Relaxed structures: P4/mmm TiAlN2(001) [rock salt (100)] on P2/c InNbO4(110)

9 cells of TiAlN2(001) on 2 of InNbO4(110), with [100] along [1-11]; the film is strained by +4.1% and −3.0% in the plane and −0.1% along its normal. The learned potential PET-MAD placed the film on the substrate, for up to three pairs of terminations. DFT then relaxed up to 6 Å on each side of the interface, with the rest of the substrate held and the rest of the film rigid, and the same atoms of each slab alone.

The interface (27 Al, 20 In, 54 N, 20 Nb, 80 O and 27 Ti atoms), relaxed in r2SCAN+rVV10:
228
Lattice="5.0596 7.5468 0 -5.2329 7.5468 0 0 0 44.8" pbc="T T F"
O -3.951 8.595 6.825
O 1.195 8.595 6.825
O 1.757 4.556 6.882
O 1.67 12.103 6.882
Nb 1.272 2.817 7.535
In -3.607 6.582 7.455
In 1.54 6.582 7.455
Nb 1.185 10.364 7.535
O -0.444 3.191 7.938
O -0.531 10.738 7.938
O -1.748 7.212 8.078
O 3.398 7.212 8.078
O -3.087 10.098 9.166
O 2.06 10.098 9.166
O 0.525 6.237 9.257
O 0.439 13.784 9.257
Nb -1.145 7.186 9.8
Nb 4.002 7.186 9.8
In -1.166 3.42 9.875
In -1.252 10.967 9.875
O -0.329 1.367 10.056
O -2.094 5.285 10.082
O 3.052 5.285 10.082
O -0.416 8.914 10.056
O 0.628 3.933 10.938
O -2.792 7.548 10.871
O 2.354 7.548 10.871
O 0.541 11.48 10.938
Nb -3.726 5.631 11.148
Nb 1.42 5.631 11.148
In -3.804 9.367 11.162
In 1.343 9.367 11.162
O -0.197 6.615 11.666
O -0.284 14.162 11.666
O -1.954 2.847 11.83
O -2.041 10.394 11.83
O -2.973 5.521 12.87
O 2.173 5.521 12.87
O 0.463 1.754 13.023
O 0.376 9.301 13.023
Nb -1.157 2.767 13.538
In -1.2 6.555 13.526
In 3.946 6.555 13.526
Nb -1.243 10.314 13.538
O -0.4 4.478 13.744
O -0.487 12.025 13.744
O -2.197 8.401 13.778
O 2.949 8.401 13.778
O -2.863 10.644 14.625
O 2.284 10.644 14.625
O -4.573 7.02 14.659
O 0.573 7.02 14.659
In 1.373 4.943 14.877
Nb -3.816 8.731 14.865
Nb 1.33 8.731 14.865
In 1.287 12.49 14.877
O -0.203 2.197 15.38
O -0.289 9.744 15.38
O -2 5.977 15.533
O 3.146 5.977 15.533
O -3.06 8.636 16.585
O 2.087 8.636 16.585
O 0.376 4.869 16.738
O 0.29 12.416 16.738
In -1.2 2.123 17.241
In -1.287 9.67 17.241
Nb -1.243 5.882 17.254
Nb 3.903 5.882 17.254
O -2.197 3.969 17.493
O -0.487 7.593 17.46
O 4.66 7.593 17.46
O -2.284 11.516 17.493
O -2.863 6.212 18.341
O 2.284 6.212 18.341
O 0.573 2.588 18.374
O 0.487 10.135 18.374
Nb 1.33 4.299 18.58
In -3.86 8.058 18.593
In 1.287 8.058 18.593
Nb 1.243 11.846 18.58
O -0.289 5.312 19.095
O -0.376 12.859 19.095
O -2.087 9.092 19.249
O 3.06 9.092 19.249
O 2.053 4.228 20.317
O 2.035 11.812 20.282
O -4.863 7.947 20.435
O 0.271 7.955 20.445
In -1.245 5.305 20.933
Nb 3.886 8.976 20.94
In -1.375 12.783 20.946
Nb -1.368 8.958 21.001
O -0.607 10.697 21.149
O -0.491 3.182 21.196
O 2.874 7.079 21.161
O -2.29 7.101 21.269
O 2.249 9.333 22.043
O -2.957 9.348 22.122
In 1.242 11.156 22.134
O 0.422 5.697 22.222
Nb 1.303 7.402 22.283
In 1.234 3.619 22.366
O 0.224 13.187 22.356
Nb -3.864 7.391 22.504
O -0.278 0.88 22.817
O -0.296 8.419 22.817
O -2.178 4.808 22.873
O 2.958 4.722 22.97
O 2 7.455 24.014
O 0.341 10.911 24.004
O -3.288 7.311 24.148
O 0.172 3.744 24.271
Nb -1.039 12.071 24.362
Nb -1.3 4.807 24.509
In 3.915 8.522 24.75
In 0.172 8.735 24.866
O -0.894 6.376 25.499
O -1.931 10.955 25.532
O -0.51 13.482 25.503
O -2.503 3.875 25.555
Ti -1.151 6.553 27.391
Ti -1.793 10.642 27.416
Ti 2.201 11.472 27.425
Ti -0.116 13.305 27.394
Ti -0.536 2.226 27.619
N -3.163 6.064 27.646
Ti 0.525 8.991 27.622
N 1.447 2.734 27.682
N -0.828 4.398 27.703
Ti 1.148 4.826 27.698
N 3.122 5.244 27.725
N 0.836 6.898 27.718
Ti 2.809 7.376 27.693
N 4.832 7.74 27.727
Ti -3.47 8.181 27.654
N -1.488 8.59 27.658
N 2.506 9.445 27.716
N 0.218 11.14 27.661
Al -3.155 6.031 29.62
Al 0.207 11.152 29.622
N -0.539 2.297 29.691
Al 1.468 2.728 29.679
Al -0.885 4.423 29.652
N 1.142 4.814 29.704
Al 3.176 5.208 29.67
N -1.173 6.503 29.686
Al 0.799 6.92 29.7
N 2.823 7.348 29.704
Al 4.834 7.718 29.711
N -3.466 8.177 29.683
Al -1.47 8.596 29.676
N 0.512 9.014 29.712
Al 2.509 9.482 29.699
N -1.781 10.68 29.683
N 2.206 11.53 29.685
N -0.09 13.211 29.689
Ti -0.543 2.31 31.761
N 1.455 2.722 31.784
N -0.856 4.403 31.777
Ti 1.141 4.815 31.765
N 3.14 5.241 31.775
N -3.163 6.079 31.788
Ti -1.172 6.493 31.766
N 0.827 6.92 31.786
Ti 2.826 7.337 31.764
N 4.826 7.754 31.782
Ti -3.466 8.172 31.76
N -1.475 8.593 31.787
Ti 0.515 9.026 31.763
N 2.519 9.438 31.783
Ti -1.78 10.695 31.767
N 0.213 11.114 31.787
Ti 2.206 11.54 31.774
Ti -0.092 13.196 31.773
N -0.545 2.306 33.857
Al 1.452 2.726 33.857
Al -0.855 4.403 33.857
N 1.142 4.822 33.857
Al 3.138 5.241 33.857
Al -3.161 6.08 33.857
N -1.165 6.499 33.857
Al 0.832 6.918 33.857
N 2.828 7.338 33.857
Al 4.825 7.757 33.857
N -3.471 8.176 33.857
Al -1.475 8.595 33.857
N 0.522 9.015 33.857
Al 2.518 9.434 33.857
N -1.785 10.692 33.857
Al 0.212 11.111 33.857
N 2.208 11.53 33.857
N -0.098 13.207 33.857
Ti -0.544 2.306 35.933
N 1.451 2.725 35.925
N -0.855 4.402 35.925
Ti 1.142 4.821 35.933
N 3.138 5.241 35.925
N -3.162 6.08 35.925
Ti -1.164 6.498 35.933
N 0.831 6.918 35.925
Ti 2.829 7.337 35.933
N 4.824 7.757 35.925
Ti -3.471 8.175 35.933
N -1.475 8.595 35.925
Ti 0.522 9.014 35.933
N 2.518 9.434 35.925
Ti -1.784 10.691 35.933
N 0.211 11.111 35.925
Ti 2.209 11.53 35.933
Ti -0.098 13.207 35.933
Al 1.453 2.729 37.993
Al -0.854 4.406 37.993
Al 3.139 5.244 37.993
Al -3.16 6.083 37.993
Al 0.833 6.921 37.993
Al 4.826 7.76 37.993
Al -1.474 8.598 37.993
Al 2.519 9.437 37.993
Al 0.213 11.114 37.993
N -0.549 2.306 38.08
N 1.138 4.822 38.08
N -1.169 6.499 38.08
N 2.824 7.338 38.08
N -3.475 8.176 38.08
N 0.518 9.015 38.08
N -1.789 10.692 38.08
N 2.204 11.53 38.08
N -0.102 13.207 38.08

The strained slab of P4/mmm TiAlN2(001) [rock salt (100)] alone (27 Al, 54 N and 27 Ti atoms), relaxed in r2SCAN+rVV10:
108
Lattice="5.0596 7.5468 0 -5.2329 7.5468 0 0 0 24" pbc="T T F"
N -0.168 0.258 6.758
Ti -0.478 2.353 6.798
N 1.519 2.773 6.759
Ti -2.785 4.032 6.798
N -0.788 4.45 6.759
Ti 1.208 4.871 6.798
N 3.205 5.288 6.759
N -3.095 6.127 6.758
Ti -1.098 6.547 6.798
N 0.899 6.966 6.758
Ti 2.895 7.384 6.798
Ti -3.404 8.222 6.798
N -1.408 8.644 6.759
Ti 0.589 9.06 6.798
N 2.585 9.482 6.759
Ti -1.718 10.739 6.798
N 0.279 11.158 6.759
Ti -0.032 13.256 6.798
Al -0.168 0.258 8.83
N -0.478 2.354 8.813
Al 1.519 2.773 8.829
N -2.785 4.031 8.813
Al -0.788 4.45 8.83
N 1.209 4.87 8.813
Al 3.205 5.289 8.83
Al -3.095 6.127 8.83
N -1.098 6.547 8.813
Al 0.899 6.966 8.83
N 2.895 7.385 8.813
N -3.405 8.223 8.813
Al -1.408 8.643 8.83
N 0.589 9.062 8.813
Al 2.585 9.482 8.83
N -1.718 10.739 8.813
Al 0.279 11.159 8.829
N -0.031 13.255 8.813
N -0.168 0.258 10.896
Ti -0.478 2.354 10.903
N 1.519 2.773 10.896
Ti -2.785 4.031 10.903
N -0.788 4.45 10.896
Ti 1.209 4.87 10.903
N 3.205 5.289 10.896
N -3.095 6.127 10.896
Ti -1.098 6.547 10.903
N 0.899 6.966 10.896
Ti 2.895 7.385 10.903
Ti -3.404 8.224 10.903
N -1.408 8.643 10.896
Ti 0.589 9.062 10.903
N 2.585 9.482 10.896
Ti -1.718 10.739 10.903
N 0.279 11.159 10.896
Ti -0.031 13.255 10.903
Al -0.168 0.258 12.982
N -0.478 2.354 12.982
Al 1.519 2.773 12.982
N -2.784 4.031 12.982
Al -0.788 4.45 12.982
N 1.209 4.87 12.982
Al 3.205 5.289 12.982
Al -3.095 6.127 12.982
N -1.098 6.546 12.982
Al 0.899 6.966 12.982
N 2.895 7.385 12.982
N -3.404 8.224 12.982
Al -1.408 8.643 12.982
N 0.589 9.062 12.982
Al 2.585 9.481 12.982
N -1.718 10.739 12.982
Al 0.279 11.159 12.982
N -0.031 13.255 12.982
N -0.168 0.257 15.051
Ti -0.477 2.353 15.058
N 1.518 2.773 15.051
Ti -2.784 4.03 15.058
N -0.788 4.45 15.051
Ti 1.209 4.869 15.058
N 3.205 5.288 15.051
N -3.095 6.127 15.051
Ti -1.097 6.546 15.058
N 0.898 6.965 15.051
Ti 2.896 7.384 15.058
Ti -3.404 8.223 15.058
N -1.408 8.643 15.051
Ti 0.589 9.061 15.058
N 2.585 9.481 15.051
Ti -1.717 10.739 15.058
N 0.278 11.158 15.051
Ti -0.031 13.254 15.058
Al -0.167 0.261 17.119
Al 1.52 2.776 17.119
Al -0.787 4.453 17.119
Al 3.206 5.292 17.119
Al -3.093 6.13 17.119
Al 0.9 6.969 17.119
Al -1.407 8.646 17.119
Al 2.586 9.485 17.119
Al 0.28 11.162 17.119
N -0.482 2.354 17.206
N -2.788 4.031 17.206
N 1.205 4.87 17.206
N -1.102 6.547 17.206
N 2.891 7.385 17.206
N -3.408 8.224 17.206
N 0.585 9.062 17.206
N -1.722 10.739 17.206
N -0.035 13.255 17.206

The interface (27 Al, 20 In, 54 N, 20 Nb, 80 O and 27 Ti atoms), relaxed in r2SCAN+rVV10:
228
Lattice="5.0596 7.5468 0 -5.2329 7.5468 0 0 0 44.8" pbc="T T F"
O -3.951 8.595 6.937
O 1.195 8.595 6.937
O 1.757 4.556 6.995
O 1.67 12.103 6.995
Nb 1.272 2.817 7.647
In -3.607 6.582 7.567
In 1.54 6.582 7.567
Nb 1.185 10.364 7.647
O -0.444 3.191 8.05
O -0.531 10.738 8.05
O -1.748 7.212 8.19
O 3.398 7.212 8.19
O -3.087 10.098 9.278
O 2.06 10.098 9.278
O 0.525 6.237 9.369
O 0.439 13.784 9.369
Nb -1.145 7.186 9.912
Nb 4.002 7.186 9.912
In -1.166 3.42 9.987
In -1.252 10.967 9.987
O -0.329 1.367 10.169
O -2.094 5.285 10.194
O 3.052 5.285 10.194
O -0.416 8.914 10.169
O 0.628 3.933 11.05
O -2.792 7.548 10.983
O 2.354 7.548 10.983
O 0.541 11.48 11.05
Nb -3.726 5.631 11.26
Nb 1.42 5.631 11.26
In -3.804 9.367 11.274
In 1.343 9.367 11.274
O -0.197 6.615 11.779
O -0.284 14.162 11.779
O -1.954 2.847 11.943
O -2.041 10.394 11.943
O -2.973 5.521 12.982
O 2.173 5.521 12.982
O 0.463 1.754 13.135
O 0.376 9.301 13.135
In -1.2 6.555 13.638
In 3.946 6.555 13.638
Nb -1.157 2.767 13.65
Nb -1.243 10.314 13.65
O -0.4 4.478 13.857
O -2.197 8.401 13.89
O 2.949 8.401 13.89
O -0.487 12.025 13.857
O -2.863 10.644 14.738
O 2.284 10.644 14.738
O -4.573 7.02 14.771
O 0.573 7.02 14.771
In 1.373 4.943 14.99
Nb -3.816 8.731 14.977
Nb 1.33 8.731 14.977
In 1.287 12.49 14.99
O -0.203 2.197 15.492
O -0.289 9.744 15.492
O -2 5.977 15.645
O 3.146 5.977 15.645
O -3.06 8.636 16.698
O 2.087 8.636 16.698
O 0.376 4.869 16.851
O 0.29 12.416 16.851
In -1.2 2.123 17.353
Nb -1.243 5.882 17.366
Nb 3.903 5.882 17.366
In -1.287 9.67 17.353
O -2.197 3.969 17.605
O -0.487 7.593 17.572
O 4.66 7.593 17.572
O -2.284 11.516 17.605
O 0.573 2.588 18.486
O -2.863 6.212 18.453
O 2.284 6.212 18.453
O 0.487 10.135 18.486
Nb 1.33 4.299 18.692
In -3.86 8.058 18.705
In 1.287 8.058 18.705
Nb 1.243 11.846 18.692
O -0.289 5.312 19.208
O -0.376 12.859 19.208
O -2.087 9.092 19.361
O 3.06 9.092 19.361
O 2.163 4.241 20.376
O 1.978 11.761 20.424
O -4.864 7.981 20.604
O 0.306 7.969 20.551
In -1.305 5.237 21.072
Nb -1.314 8.956 21.073
Nb 3.821 8.956 21.077
In -1.288 12.841 21.074
O -0.5 3.141 21.231
O -2.283 7.072 21.337
O 2.853 7.078 21.328
O -0.589 10.696 21.303
In 1.34 3.627 22.233
O -2.924 9.316 22.198
O 2.223 9.333 22.223
O 0.439 5.67 22.261
O 0.41 13.235 22.331
In 1.174 11.151 22.429
Nb 1.245 7.394 22.453
Nb -3.829 7.421 22.581
O -0.372 8.388 22.873
O 3.031 4.73 23.011
O -0.316 0.75 23.056
O -2.11 4.619 23.109
O 0.331 3.24 23.981
O -3.013 7.353 24.192
O 1.868 7.422 24.19
O 0.154 11.106 24.315
Nb -1.071 4.145 24.588
Nb -1.403 12.009 24.66
In 3.668 8.184 24.86
In -1.153 8.464 24.851
O -0.299 5.56 25.483
O 4.116 6.156 25.484
O 3.176 10.19 25.477
O -2.698 10.99 25.469
Al 2.187 3.37 27.22
Al 0.015 5.406 27.243
Al -1.781 2.7 27.322
Al 3.948 6.084 27.334
N 3.647 8.168 27.372
Al -0.654 9.34 27.427
N 0.255 3.089 27.475
N -2.139 4.775 27.495
N 1.944 5.761 27.512
N -0.911 11.555 27.457
Al 0.58 1.006 27.632
N -4.329 6.518 27.577
N -0.404 7.308 27.615
Al 1.618 7.742 27.635
N -2.7 8.943 27.564
N 1.292 9.746 27.558
Al 1.003 11.949 27.579
Al -2.395 6.89 27.652
Ti 0.238 3.177 29.538
Ti 1.949 5.575 29.546
Ti -1.011 11.512 29.55
N 0.56 1.022 29.644
N -1.742 2.685 29.636
N 2.244 3.546 29.63
Ti -2.027 4.741 29.58
Ti -4.389 6.425 29.627
Ti -0.364 7.286 29.645
Ti 3.619 8.189 29.635
Ti -2.67 9.076 29.623
Ti 1.308 9.868 29.601
N 1.002 11.927 29.639
N -0.059 5.232 29.664
N 3.925 6.079 29.65
N -2.376 6.898 29.674
N 1.628 7.732 29.655
N -0.684 9.399 29.65
Al 0.56 1.045 31.695
Al -1.744 2.713 31.712
N 0.25 3.126 31.708
Al 2.242 3.555 31.717
N -2.065 4.787 31.71
Al -0.056 5.206 31.712
N 1.938 5.635 31.712
Al 3.922 6.044 31.701
N -4.368 6.471 31.724
Al -2.373 6.887 31.695
N -0.374 7.313 31.735
Al 1.626 7.726 31.699
N 3.621 8.162 31.71
N -2.681 9.004 31.721
Al -0.681 9.424 31.707
N 1.314 9.835 31.72
N -0.992 11.509 31.703
Al 1.001 11.919 31.714
N 0.557 1.026 33.799
N -1.749 2.704 33.799
Ti 0.247 3.123 33.799
N 2.244 3.542 33.799
Ti -2.059 4.8 33.799
N -0.063 5.219 33.799
Ti 1.934 5.638 33.799
N 3.93 6.058 33.799
Ti -4.366 6.477 33.799
N -2.369 6.896 33.799
Ti -0.373 7.316 33.799
N 1.624 7.735 33.799
Ti 3.62 8.154 33.799
Ti -2.679 8.993 33.799
N -0.683 9.412 33.799
Ti 1.314 9.831 33.799
Ti -0.993 11.508 33.799
N 1.004 11.928 33.799
Al 0.557 1.028 35.871
Al -1.75 2.704 35.871
N 0.246 3.122 35.87
Al 2.243 3.543 35.871
N -2.061 4.799 35.87
Al -0.063 5.22 35.871
N 1.932 5.638 35.87
Al 3.93 6.059 35.871
N -4.367 6.476 35.87
Al -2.37 6.897 35.871
N -0.374 7.315 35.87
Al 1.624 7.736 35.871
N 3.619 8.153 35.87
N -2.681 8.992 35.87
Al -0.683 9.413 35.871
N 1.312 9.831 35.87
N -0.994 11.508 35.87
Al 1.004 11.928 35.871
N 0.552 1.026 37.911
N -1.754 2.704 37.911
Ti 0.243 3.121 37.87
N 2.239 3.542 37.911
Ti -2.063 4.798 37.87
N -0.068 5.219 37.911
Ti 1.93 5.636 37.87
N 3.925 6.058 37.911
Ti -4.37 6.475 37.87
N -2.374 6.896 37.911
Ti -0.377 7.314 37.87
N 1.619 7.735 37.911
Ti 3.616 8.152 37.87
Ti -2.683 8.991 37.87
N -0.688 9.412 37.911
Ti 1.31 9.829 37.87
Ti -0.997 11.506 37.87
N 0.999 11.927 37.911

The strained slab of P4/mmm TiAlN2(001) [rock salt (100)] alone (27 Al, 54 N and 27 Ti atoms), relaxed in r2SCAN+rVV10:
108
Lattice="5.0596 7.5468 0 -5.2329 7.5468 0 0 0 24" pbc="T T F"
N 0.257 3.116 6.772
N -2.05 4.793 6.772
N 1.943 5.631 6.772
N -4.356 6.47 6.772
N -0.363 7.308 6.772
N 3.63 8.147 6.772
N -2.67 8.985 6.772
N 1.323 9.824 6.772
N -0.983 11.501 6.772
Al 0.567 1.02 6.883
Al -1.74 2.697 6.883
Al 2.253 3.536 6.883
Al -0.053 5.213 6.883
Al 3.94 6.051 6.883
Al -2.36 6.89 6.883
Al 1.633 7.728 6.883
Al -0.673 9.405 6.883
Al 1.013 11.921 6.883
N 0.567 1.019 8.919
N -1.74 2.696 8.919
Ti 0.257 3.116 8.918
N 2.253 3.535 8.919
Ti -2.05 4.793 8.918
N -0.053 5.212 8.919
Ti 1.944 5.631 8.918
N 3.94 6.051 8.919
Ti -4.356 6.47 8.918
N -2.36 6.889 8.919
Ti -0.363 7.308 8.918
N 1.634 7.728 8.919
Ti 3.63 8.147 8.918
Ti -2.669 8.986 8.918
N -0.673 9.405 8.919
Ti 1.324 9.824 8.918
Ti -0.983 11.501 8.918
N 1.014 11.92 8.919
Al 0.567 1.019 11.004
Al -1.739 2.696 11.004
N 0.257 3.115 11.007
Al 2.254 3.535 11.004
N -2.049 4.793 11.007
Al -0.053 5.212 11.004
N 1.944 5.631 11.007
Al 3.94 6.051 11.004
N -4.356 6.47 11.007
Al -2.359 6.889 11.004
N -0.363 7.308 11.007
Al 1.634 7.728 11.004
N 3.63 8.147 11.007
N -2.669 8.985 11.007
Al -0.673 9.405 11.004
N 1.324 9.824 11.007
N -0.983 11.501 11.007
Al 1.014 11.92 11.004
N 0.567 1.019 13.091
N -1.739 2.696 13.091
Ti 0.257 3.115 13.091
N 2.254 3.535 13.091
Ti -2.049 4.792 13.091
N -0.052 5.212 13.091
Ti 1.944 5.631 13.091
N 3.941 6.05 13.091
Ti -4.356 6.47 13.091
N -2.359 6.889 13.091
Ti -0.362 7.308 13.091
N 1.634 7.727 13.091
Ti 3.631 8.147 13.091
Ti -2.669 8.985 13.091
N -0.672 9.404 13.091
Ti 1.324 9.824 13.091
Ti -0.982 11.501 13.091
N 1.014 11.92 13.091
Al 0.567 1.02 15.162
Al -1.74 2.697 15.162
N 0.256 3.115 15.161
Al 2.254 3.536 15.162
N -2.051 4.792 15.161
Al -0.053 5.213 15.162
N 1.942 5.63 15.161
Al 3.94 6.051 15.162
N -4.357 6.469 15.161
Al -2.359 6.89 15.162
N -0.364 7.307 15.161
Al 1.634 7.728 15.162
N 3.629 8.146 15.161
N -2.671 8.985 15.161
Al -0.673 9.405 15.162
N 1.322 9.823 15.161
N -0.984 11.5 15.161
Al 1.014 11.921 15.162
N 0.562 1.019 17.203
N -1.744 2.696 17.203
Ti 0.253 3.113 17.161
N 2.249 3.534 17.203
Ti -2.053 4.79 17.161
N -0.058 5.212 17.203
Ti 1.94 5.629 17.161
N 3.936 6.05 17.203
Ti -4.36 6.468 17.161
N -2.364 6.889 17.203
Ti -0.367 7.306 17.161
N 1.629 7.727 17.203
Ti 3.627 8.145 17.161
Ti -2.673 8.983 17.161
N -0.677 9.404 17.203
Ti 1.32 9.822 17.161
Ti -0.986 11.499 17.161
N 1.009 11.92 17.203
